Relaxed crystal structures

BaP2 (P21/c), relaxed in r2SCAN:
{"group": "P2_1/c", "cell": {"a": 6.413, "b": 12.293, "c": 7.749, "beta": 126.75}, "sites": [["Ba", "2a", 0, 0, 0], ["Ba", "4e", 0.2742, 0.1619, 0.6695], ["P", "4e", 0.1771, 0.7036, 0.3464], ["P", "4e", 0.3157, 0.6289, 0.9645], ["P", "4e", 0.4308, 0.6086, 0.3]]}

Ag5Hg4P8Cl5 (C2/m), relaxed in r2SCAN:
{"group": "C2/m", "cell": {"a": 14.527, "b": 11.011, "c": 6.302, "beta": 104.12}, "sites": [["Ag", "2a", 0, 0, 0], ["Ag", "4g", 0, 0.3553, 0], ["Ag", "4i", 0.2938, 0, 0.0547], ["Hg", "8j", 0.1542, 0.1716, 0.5321], ["P", "4i", 0.2595, 0, 0.6583], ["P", "4i", 0.3577, 0, 0.445], ["P", "8j", 0.0526, 0.3477, 0.4006], ["Cl", "2c", 0, 0, 0.5], ["Cl", "8j", 0.1395, 0.1656, 0.0239]]}
